Relaxed structures: Fm-3m PbS(100) on P-6m2 InSe(0001)

5 cells of PbS(100) on 6 of InSe(0001), with [011] along [11-20]; the film is strained by −0.5% and −4.2% in the plane and +0.9% along its normal. The learned potential PET-MAD placed the film on the substrate, for up to three pairs of terminations. DFT then relaxed up to 6 Å on each side of the interface, with the rest of the substrate held and the rest of the film rigid, and the same atoms of each slab alone.

The interface (48 In, 40 Pb, 40 S and 48 Se atoms), relaxed in r2SCAN+rVV10:
176
Lattice="4.026 0 0 0 20.9196 0 0 0 69.12" pbc="T T F"
Se 0.005 0.007 7.083
Se 2.018 3.493 7.083
Se 0.005 6.98 7.083
Se 2.018 10.467 7.083
Se 0.005 13.953 7.083
Se 2.018 17.44 7.083
In 0.005 2.331 8.354
In 2.018 5.817 8.354
In 0.005 9.304 8.354
In 2.018 12.79 8.354
In 0.005 16.277 8.354
In 2.018 19.764 8.354
In 0 2.324 11.144
In 2.013 5.811 11.144
In 0 9.298 11.144
In 2.013 12.784 11.144
In 0 16.271 11.144
In 2.013 19.757 11.144
Se 0 0 12.411
Se 2.013 3.487 12.411
Se 0 6.973 12.411
Se 2.013 10.46 12.411
Se 0 13.946 12.411
Se 2.013 17.433 12.411
Se 2.013 1.162 15.533
Se 0 4.649 15.533
Se 2.013 8.135 15.533
Se 0 11.622 15.533
Se 2.013 15.109 15.533
Se 0 18.595 15.533
In 0 0 16.801
In 2.013 3.487 16.801
In 0 6.973 16.801
In 2.013 10.46 16.801
In 0 13.946 16.801
In 2.013 17.433 16.801
In 0 0 19.589
In 2.013 3.487 19.589
In 0 6.973 19.589
In 2.013 10.46 19.589
In 0 13.946 19.589
In 2.013 17.433 19.589
Se 2.013 1.162 20.857
Se 0 4.649 20.857
Se 2.013 8.135 20.857
Se 0 11.622 20.857
Se 2.013 15.109 20.857
Se 0 18.595 20.857
Se 0 0 23.979
Se 2.013 3.487 23.979
Se 0 6.973 23.979
Se 2.013 10.46 23.979
Se 0 13.946 23.979
Se 2.013 17.433 23.979
In 0 2.324 25.246
In 2.013 5.811 25.246
In 0 9.298 25.246
In 2.013 12.784 25.246
In 0 16.271 25.246
In 2.013 19.757 25.246
In 0 2.324 28.034
In 2.013 5.811 28.034
In 0 9.298 28.034
In 2.013 12.784 28.034
In 0 16.271 28.034
In 2.013 19.757 28.034
Se 0 0 29.302
Se 2.013 3.487 29.302
Se 0 6.973 29.302
Se 2.013 10.46 29.302
Se 0 13.946 29.302
Se 2.013 17.433 29.302
Se 2.013 1.162 32.424
Se 0 4.649 32.424
Se 2.013 8.135 32.424
Se 0 11.622 32.424
Se 2.013 15.109 32.424
Se 0 18.595 32.424
In 0.001 0.002 33.687
In 2.012 3.483 33.683
In 0 6.971 33.691
In 2.013 10.463 33.691
In 0.001 13.953 33.693
In 2.011 17.433 33.681
In 2.019 3.461 36.467
In 0.001 6.944 36.485
In 2.018 10.478 36.487
In 0.004 13.961 36.484
In 2.007 17.441 36.457
In 0.006 20.916 36.47
Se 0.003 4.617 37.75
Se 2.014 8.131 37.734
Se 2.019 15.122 37.749
Se 4.017 18.592 37.732
Se 2.023 1.145 37.753
Se 0.004 11.64 37.764
Pb 2.295 3.888 41.029
Pb 2.295 12.248 41.024
S 0.278 1.786 41.144
Pb 2.299 8.068 41.137
S 0.279 14.344 41.142
Pb 2.3 16.436 41.072
Pb 2.298 20.614 41.055
S 0.285 5.982 41.164
S 0.285 10.152 41.158
S 0.291 18.524 41.228
S 2.298 3.884 43.84
S 2.298 12.248 43.84
Pb 0.284 1.79 43.935
Pb 0.284 14.338 43.939
S 2.298 16.427 43.887
S 2.297 20.623 43.87
Pb 0.284 5.968 43.964
S 2.297 8.067 43.965
Pb 0.284 10.166 43.96
Pb 0.285 18.527 43.98
S 0.286 1.79 47.028
Pb 2.299 3.882 47.028
S 0.286 5.974 47.028
Pb 2.299 8.066 47.028
S 0.286 10.158 47.028
Pb 2.299 12.249 47.028
S 0.286 14.341 47.028
Pb 2.299 16.433 47.028
S 0.286 18.525 47.028
Pb 2.299 20.617 47.028
Pb 0.286 1.79 50.025
S 2.299 3.882 50.025
Pb 0.286 5.974 50.025
S 2.299 8.066 50.025
Pb 0.286 10.158 50.025
S 2.299 12.249 50.025
Pb 0.286 14.341 50.025
S 2.299 16.433 50.025
Pb 0.286 18.525 50.025
S 2.299 20.617 50.025
S 0.286 1.79 53.022
Pb 2.299 3.882 53.022
S 0.286 5.974 53.022
Pb 2.299 8.066 53.022
S 0.286 10.158 53.022
Pb 2.299 12.249 53.022
S 0.286 14.341 53.022
Pb 2.299 16.433 53.022
S 0.286 18.525 53.022
Pb 2.299 20.617 53.022
Pb 0.286 1.79 56.02
S 2.299 3.882 56.02
Pb 0.286 5.974 56.02
S 2.299 8.066 56.02
Pb 0.286 10.158 56.02
S 2.299 12.249 56.02
Pb 0.286 14.341 56.02
S 2.299 16.433 56.02
Pb 0.286 18.525 56.02
S 2.299 20.617 56.02
Pb 2.302 3.882 59.125
Pb 2.302 8.066 59.125
Pb 2.302 12.25 59.125
Pb 2.302 16.433 59.125
Pb 2.302 20.617 59.125
S 0.29 1.789 59.191
S 0.29 5.973 59.191
S 0.29 10.157 59.191
S 0.29 14.341 59.191
S 0.29 18.525 59.191
S 2.302 3.883 61.918
S 2.302 8.067 61.918
S 2.302 12.251 61.918
S 2.302 16.435 61.918
S 2.302 20.619 61.918
Pb 0.289 1.785 62.002
Pb 0.289 5.969 62.002
Pb 0.289 10.153 62.002
Pb 0.289 14.336 62.002
Pb 0.289 18.52 62.002

The strained slab of Fm-3m PbS(100) alone (40 Pb and 40 S atoms), relaxed in r2SCAN+rVV10:
80
Lattice="4.026 0 0 0 20.9196 0 0 0 34.56" pbc="T T F"
Pb 2.31 3.876 6.801
Pb 2.31 8.061 6.801
Pb 2.31 12.246 6.801
Pb 2.31 16.429 6.8
Pb 2.31 20.613 6.802
S 0.297 1.792 6.886
S 0.297 5.976 6.886
S 0.297 10.16 6.886
S 0.297 14.345 6.885
S 0.297 18.528 6.887
S 2.311 3.883 9.611
S 2.311 8.065 9.612
S 2.311 12.248 9.611
S 2.31 16.435 9.612
S 2.31 20.618 9.612
Pb 0.296 1.791 9.677
Pb 0.296 5.975 9.678
Pb 0.296 10.157 9.679
Pb 0.296 14.342 9.677
Pb 0.296 18.526 9.678
S 0.294 1.79 12.785
Pb 2.307 3.882 12.785
S 0.294 5.974 12.785
Pb 2.307 8.066 12.785
S 0.294 10.158 12.785
Pb 2.307 12.25 12.785
S 0.294 14.342 12.785
Pb 2.307 16.434 12.785
S 0.294 18.526 12.785
Pb 2.307 20.618 12.785
Pb 0.294 1.79 15.783
S 2.307 3.882 15.783
Pb 0.294 5.974 15.783
S 2.307 8.066 15.783
Pb 0.294 10.158 15.783
S 2.307 12.25 15.783
Pb 0.294 14.342 15.783
S 2.307 16.434 15.783
Pb 0.294 18.526 15.783
S 2.307 20.618 15.783
S 0.294 1.79 18.78
Pb 2.307 3.882 18.78
S 0.294 5.974 18.78
Pb 2.307 8.066 18.78
S 0.294 10.158 18.78
Pb 2.307 12.25 18.78
S 0.294 14.342 18.78
Pb 2.307 16.434 18.78
S 0.294 18.526 18.78
Pb 2.307 20.618 18.78
Pb 0.294 1.79 21.777
S 2.307 3.882 21.777
Pb 0.294 5.974 21.777
S 2.307 8.066 21.777
Pb 0.294 10.158 21.777
S 2.307 12.25 21.777
Pb 0.294 14.342 21.777
S 2.307 16.434 21.777
Pb 0.294 18.526 21.777
S 2.307 20.618 21.777
S 0.298 1.79 24.949
Pb 2.31 3.882 24.882
S 0.298 5.974 24.949
Pb 2.31 8.066 24.882
S 0.298 10.158 24.949
Pb 2.31 12.25 24.882
S 0.298 14.342 24.949
Pb 2.31 16.434 24.882
S 0.298 18.526 24.949
Pb 2.31 20.618 24.882
S 2.31 3.884 27.676
S 2.31 8.068 27.676
S 2.31 12.252 27.676
S 2.31 16.436 27.676
S 2.31 20.62 27.676
Pb 0.297 1.786 27.76
Pb 0.297 5.97 27.76
Pb 0.297 10.153 27.76
Pb 0.297 14.337 27.76
Pb 0.297 18.521 27.76
